Relaxed structures: Fm-3m LiCl(100) on I4/mmm La2O2Te(102)

10 cells of LiCl(100) on 2 of La2O2Te(102), with [01-3] along [010]; the film is strained by +2.4% and −3.9% in the plane and +0.8% along its normal. The learned potential PET-MAD placed the film on the substrate, for up to three pairs of terminations. DFT then relaxed up to 6 Å on each side of the interface, with the rest of the substrate held and the rest of the film rigid, and the same atoms of each slab alone.

The interface (80 Cl, 44 La, 80 Li, 44 O and 22 Te atoms), relaxed in r2SCAN+rVV10:
270
Lattice="8.226 0 0 0 15.4434 0 0 0 51.84" pbc="T T F"
La 2.054 13.472 6.515
La 6.167 13.472 6.515
O 4.111 14.414 6.897
O 8.224 14.414 6.897
Te 0 10.816 6.966
Te 4.113 10.816 6.966
O 0.002 6.955 7.093
O 4.115 6.955 7.093
La 2.054 7.932 7.615
La 6.168 7.932 7.615
La -0.001 4.862 8.193
La 4.112 4.862 8.193
Te 2.05 2.111 8.696
Te 6.163 2.111 8.696
O 2.056 13.667 8.731
O 6.169 13.667 8.731
O 2.056 5.897 8.752
O 6.169 5.897 8.752
La 4.112 14.738 9.272
La 8.225 14.738 9.272
La 2.055 11.543 9.852
La 6.168 11.543 9.852
Te 4.112 8.727 10.439
Te 8.225 8.727 10.439
O 0.001 4.895 10.493
O 4.114 4.895 10.493
O -0.001 12.62 10.453
O 4.112 12.62 10.453
La 2.055 5.892 11.154
La 6.168 5.892 11.154
La 4.111 2.753 11.555
La 8.224 2.753 11.555
O 2.057 3.807 12.191
O 6.17 3.807 12.191
O 2.057 11.529 12.191
O 6.17 11.529 12.191
Te 2.057 15.39 12.191
Te 6.17 15.39 12.191
La 0 12.54 12.828
La 4.113 12.54 12.828
La 2.057 9.422 13.295
La 6.17 9.422 13.295
O 0 2.712 13.932
O 4.113 2.712 13.932
Te 0 6.572 13.932
Te 4.113 6.572 13.932
O 0 10.433 13.932
O 4.113 10.433 13.932
La 2.057 3.723 14.569
La 6.17 3.723 14.569
La 0 0.605 15.036
La 4.113 0.605 15.036
O 2.057 1.616 15.672
O 6.17 1.616 15.672
O 2.057 9.338 15.672
O 6.17 9.338 15.672
Te 2.057 13.199 15.672
Te 6.17 13.199 15.672
La 0 10.35 16.309
La 4.113 10.35 16.309
La 2.057 7.231 16.776
La 6.17 7.231 16.776
O 0 0.521 17.413
O 4.113 0.521 17.413
Te 0 4.382 17.413
Te 4.113 4.382 17.413
O 0 8.242 17.413
O 4.113 8.242 17.413
La 2.057 1.532 18.05
La 6.17 1.532 18.05
La 0 13.857 18.517
La 4.113 13.857 18.517
O 2.057 7.147 19.153
O 6.17 7.147 19.153
Te 2.057 11.008 19.153
Te 6.17 11.008 19.153
O 2.057 14.869 19.153
O 6.17 14.869 19.153
La 0.002 8.171 19.799
La 4.12 8.165 19.806
La 2.073 5.045 20.263
La 6.185 5.054 20.294
Te 4.144 2.238 20.901
Te 0.018 2.261 20.891
O 0.013 6.064 20.917
O 4.132 6.058 20.947
O 4.09 13.743 20.868
O 8.2 13.749 20.879
La 2.032 14.79 21.505
La 6.136 14.815 21.501
La 4.08 11.635 22.005
La 8.184 11.649 22.021
O 2.021 12.662 22.618
O 6.126 12.679 22.6
O 2.1 4.968 22.67
Te 6.163 8.803 22.747
O 6.198 4.989 22.752
Te 2.075 8.798 22.783
La 0.051 6.035 23.291
La 4.109 5.954 23.315
La 2.068 2.84 23.736
La 6.245 2.916 23.848
Te 8.127 0.069 24.172
Te 3.994 15.431 24.192
O 4.15 3.726 24.366
O 0.109 3.929 24.422
O 4.094 11.673 24.404
O 8.155 11.733 24.417
Li 0.003 9.873 24.943
La 2.026 12.736 24.908
La 6.089 12.794 24.871
Li 4.036 9.866 24.997
Cl 7.992 6.999 26.149
Li 0.371 4.509 26.233
Cl 2.825 5.738 26.216
Li 3.994 3.715 26.273
Cl 1.775 10.197 26.662
Cl 1.938 2.296 26.859
Cl 6.299 3.972 26.91
Cl 4.811 8.429 26.883
Li 7.982 0.936 26.961
Li 3.348 0.177 27.066
Li 5.998 6.404 27.214
Li 2.519 7.873 27.203
Cl 3.757 13.228 27.333
Cl 5.625 0.642 27.428
Cl 6.563 11.397 27.426
Cl 0.349 14.098 27.403
Li 0.521 11.749 27.871
Li 6.061 13.809 27.901
Li 5.229 8.585 29.352
Cl 2.591 7.623 29.648
Li 6.747 3.77 29.665
Cl 5.935 6.185 29.655
Cl 7.761 1.493 29.841
Cl 0.992 4.606 29.758
Li 3.521 13.033 29.834
Cl 2.762 15.426 29.822
Li 5.246 0.792 29.858
Li 1.903 2.302 29.891
Cl 4.319 3.092 29.869
Cl 7.67 9.18 29.862
Li 0.388 14.607 29.927
Li 3.414 5.322 29.995
Li 0.171 6.883 30.002
Cl 4.267 10.69 29.964
Li 6.584 11.365 29.992
Cl 1.123 12.21 30.018
Li 1.918 9.914 30.076
Cl 6.041 13.799 30.1
Cl 5.171 0.701 32.461
Li 7.639 1.473 32.461
Cl 1.881 2.245 32.461
Li 4.348 3.017 32.461
Cl 6.816 3.789 32.461
Li 1.058 4.562 32.461
Cl 3.526 5.334 32.461
Li 5.994 6.106 32.461
Cl 0.235 6.878 32.461
Li 2.703 7.65 32.461
Cl 5.171 8.422 32.461
Li 7.639 9.195 32.461
Cl 1.881 9.967 32.461
Li 4.348 10.739 32.461
Cl 6.816 11.511 32.461
Li 1.058 12.283 32.461
Cl 3.526 13.056 32.461
Li 5.994 13.828 32.461
Cl 0.235 14.6 32.461
Li 2.703 15.372 32.461
Li 5.171 0.701 35.023
Cl 7.639 1.473 35.023
Li 1.881 2.245 35.023
Cl 4.348 3.017 35.023
Li 6.816 3.789 35.023
Cl 1.058 4.562 35.023
Li 3.526 5.334 35.023
Cl 5.994 6.106 35.023
Li 0.235 6.878 35.023
Cl 2.703 7.65 35.023
Li 5.171 8.422 35.023
Cl 7.639 9.195 35.023
Li 1.881 9.967 35.023
Cl 4.348 10.739 35.023
Li 6.816 11.511 35.023
Cl 1.058 12.283 35.023
Li 3.526 13.056 35.023
Cl 5.994 13.828 35.023
Li 0.235 14.6 35.023
Cl 2.703 15.372 35.023
Cl 5.171 0.701 37.585
Li 7.639 1.473 37.585
Cl 1.881 2.245 37.585
Li 4.348 3.017 37.585
Cl 6.816 3.789 37.585
Li 1.058 4.562 37.585
Cl 3.526 5.334 37.585
Li 5.994 6.106 37.585
Cl 0.235 6.878 37.585
Li 2.703 7.65 37.585
Cl 5.171 8.422 37.585
Li 7.639 9.195 37.585
Cl 1.881 9.967 37.585
Li 4.348 10.739 37.585
Cl 6.816 11.511 37.585
Li 1.058 12.283 37.585
Cl 3.526 13.056 37.585
Li 5.994 13.828 37.585
Cl 0.235 14.6 37.585
Li 2.703 15.372 37.585
Li 5.171 0.701 40.147
Cl 7.639 1.473 40.147
Li 1.881 2.245 40.147
Cl 4.348 3.017 40.147
Li 6.816 3.789 40.147
Cl 1.058 4.562 40.147
Li 3.526 5.334 40.147
Cl 5.994 6.106 40.147
Li 0.235 6.878 40.147
Cl 2.703 7.65 40.147
Li 5.171 8.422 40.147
Cl 7.639 9.195 40.147
Li 1.881 9.967 40.147
Cl 4.348 10.739 40.147
Li 6.816 11.511 40.147
Cl 1.058 12.283 40.147
Li 3.526 13.056 40.147
Cl 5.994 13.828 40.147
Li 0.235 14.6 40.147
Cl 2.703 15.372 40.147
Cl 5.17 0.7 42.681
Li 7.652 1.48 42.747
Cl 1.879 2.244 42.681
Li 4.362 3.025 42.747
Cl 6.815 3.789 42.681
Li 1.072 4.569 42.747
Cl 3.525 5.333 42.681
Li 6.007 6.113 42.747
Cl 0.234 6.878 42.681
Li 2.717 7.658 42.747
Cl 5.17 8.422 42.681
Li 7.652 9.202 42.747
Cl 1.879 9.966 42.681
Li 4.362 10.746 42.747
Cl 6.815 11.511 42.681
Li 1.072 12.291 42.747
Cl 3.525 13.055 42.681
Li 6.007 13.835 42.747
Cl 0.234 14.599 42.681
Li 2.717 15.379 42.747
Li 5.175 0.705 45.119
Li 1.884 2.249 45.119
Li 6.82 3.793 45.119
Li 3.53 5.338 45.119
Li 0.239 6.882 45.119
Li 5.175 8.426 45.119
Li 1.884 9.971 45.119
Li 6.82 11.515 45.119
Li 3.53 13.059 45.119
Li 0.239 14.604 45.119
Cl 7.641 1.473 45.302
Cl 4.351 3.018 45.302
Cl 1.06 4.562 45.302
Cl 5.996 6.106 45.302
Cl 2.706 7.651 45.302
Cl 7.641 9.195 45.302
Cl 4.351 10.739 45.302
Cl 1.06 12.284 45.302
Cl 5.996 13.828 45.302
Cl 2.706 15.373 45.302

The strained slab of Fm-3m LiCl(100) alone (80 Cl and 80 Li atoms), relaxed in r2SCAN+rVV10:
160
Lattice="8.226 0 0 0 15.4434 0 0 0 32" pbc="T T F"
Cl 5.233 0.756 7.003
Cl 1.944 2.3 7.004
Cl 6.88 3.847 7.003
Cl 3.594 5.39 7.003
Cl 0.304 6.933 7.002
Cl 5.239 8.481 7.002
Cl 1.947 10.026 7.003
Cl 6.881 11.566 7.002
Cl 3.592 13.111 7.003
Cl 0.299 14.657 7.003
Li 7.706 1.532 7.196
Li 4.415 3.075 7.198
Li 1.116 4.616 7.198
Li 6.046 6.161 7.195
Li 2.753 7.711 7.196
Li 7.692 9.251 7.196
Li 4.411 10.8 7.195
Li 1.12 12.342 7.196
Li 6.057 13.884 7.197
Li 2.77 15.431 7.197
Li 5.233 0.759 9.541
Li 1.948 2.304 9.546
Li 3.59 5.393 9.538
Li 0.289 6.937 9.539
Li 5.229 8.479 9.538
Li 1.948 10.025 9.541
Li 6.882 11.571 9.545
Li 3.592 13.114 9.543
Li 0.299 14.657 9.544
Cl 7.704 1.528 9.623
Cl 4.413 3.076 9.624
Li 6.886 3.847 9.551
Cl 1.122 4.619 9.624
Cl 6.061 6.162 9.622
Cl 2.771 7.707 9.622
Cl 7.705 9.253 9.622
Cl 4.414 10.796 9.622
Cl 1.123 12.34 9.624
Cl 6.059 13.885 9.623
Cl 2.77 15.43 9.624
Cl 5.236 0.757 12.157
Li 7.704 1.53 12.157
Cl 1.945 2.302 12.157
Li 4.413 3.074 12.157
Cl 6.881 3.846 12.157
Li 1.123 4.618 12.157
Cl 3.591 5.39 12.157
Li 6.058 6.162 12.157
Cl 0.3 6.935 12.157
Li 2.768 7.707 12.157
Cl 5.236 8.479 12.157
Li 7.704 9.251 12.157
Cl 1.945 10.023 12.157
Li 4.413 10.796 12.157
Cl 6.881 11.568 12.157
Li 1.123 12.34 12.157
Cl 3.591 13.112 12.157
Li 6.058 13.884 12.157
Cl 0.3 14.656 12.157
Li 2.768 15.428 12.157
Li 5.236 0.757 14.719
Cl 7.704 1.53 14.719
Li 1.945 2.302 14.719
Cl 4.413 3.074 14.719
Li 6.881 3.846 14.719
Cl 1.123 4.618 14.719
Li 3.591 5.39 14.719
Cl 6.058 6.162 14.719
Li 0.3 6.935 14.719
Cl 2.768 7.707 14.719
Li 5.236 8.479 14.719
Cl 7.704 9.251 14.719
Li 1.945 10.023 14.719
Cl 4.413 10.796 14.719
Li 6.881 11.568 14.719
Cl 1.123 12.34 14.719
Li 3.591 13.112 14.719
Cl 6.058 13.884 14.719
Li 0.3 14.656 14.719
Cl 2.768 15.428 14.719
Cl 5.236 0.757 17.281
Li 7.704 1.53 17.281
Cl 1.945 2.302 17.281
Li 4.413 3.074 17.281
Cl 6.881 3.846 17.281
Li 1.123 4.618 17.281
Cl 3.591 5.39 17.281
Li 6.058 6.162 17.281
Cl 0.3 6.935 17.281
Li 2.768 7.707 17.281
Cl 5.236 8.479 17.281
Li 7.704 9.251 17.281
Cl 1.945 10.023 17.281
Li 4.413 10.796 17.281
Cl 6.881 11.568 17.281
Li 1.123 12.34 17.281
Cl 3.591 13.112 17.281
Li 6.058 13.884 17.281
Cl 0.3 14.656 17.281
Li 2.768 15.428 17.281
Li 5.236 0.757 19.843
Cl 7.704 1.53 19.843
Li 1.945 2.302 19.843
Cl 4.413 3.074 19.843
Li 6.881 3.846 19.843
Cl 1.123 4.618 19.843
Li 3.591 5.39 19.843
Cl 6.058 6.162 19.843
Li 0.3 6.935 19.843
Cl 2.768 7.707 19.843
Li 5.236 8.479 19.843
Cl 7.704 9.251 19.843
Li 1.945 10.023 19.843
Cl 4.413 10.796 19.843
Li 6.881 11.568 19.843
Cl 1.123 12.34 19.843
Li 3.591 13.112 19.843
Cl 6.058 13.884 19.843
Li 0.3 14.656 19.843
Cl 2.768 15.428 19.843
Cl 5.235 0.757 22.377
Li 7.717 1.537 22.444
Cl 1.944 2.301 22.377
Li 4.427 3.081 22.444
Cl 6.88 3.845 22.377
Li 1.136 4.626 22.444
Cl 3.59 5.39 22.377
Li 6.072 6.17 22.444
Cl 0.299 6.934 22.377
Li 2.782 7.714 22.444
Cl 5.235 8.478 22.377
Li 7.717 9.259 22.444
Cl 1.944 10.023 22.377
Li 4.427 10.803 22.444
Cl 6.88 11.567 22.377
Li 1.136 12.347 22.444
Cl 3.59 13.111 22.377
Li 6.072 13.892 22.444
Cl 0.299 14.656 22.377
Li 2.782 15.436 22.444
Li 5.24 0.761 24.816
Li 1.949 2.305 24.816
Li 6.885 3.85 24.816
Li 3.594 5.394 24.816
Li 0.304 6.939 24.816
Li 5.24 8.483 24.816
Li 1.949 10.027 24.816
Li 6.885 11.572 24.816
Li 3.594 13.116 24.816
Li 0.304 14.66 24.816
Cl 7.706 1.53 24.998
Cl 4.416 3.074 24.998
Cl 1.125 4.619 24.998
Cl 6.061 6.163 24.998
Cl 2.77 7.707 24.998
Cl 7.706 9.252 24.998
Cl 4.416 10.796 24.998
Cl 1.125 12.34 24.998
Cl 6.061 13.885 24.998
Cl 2.77 15.429 24.998
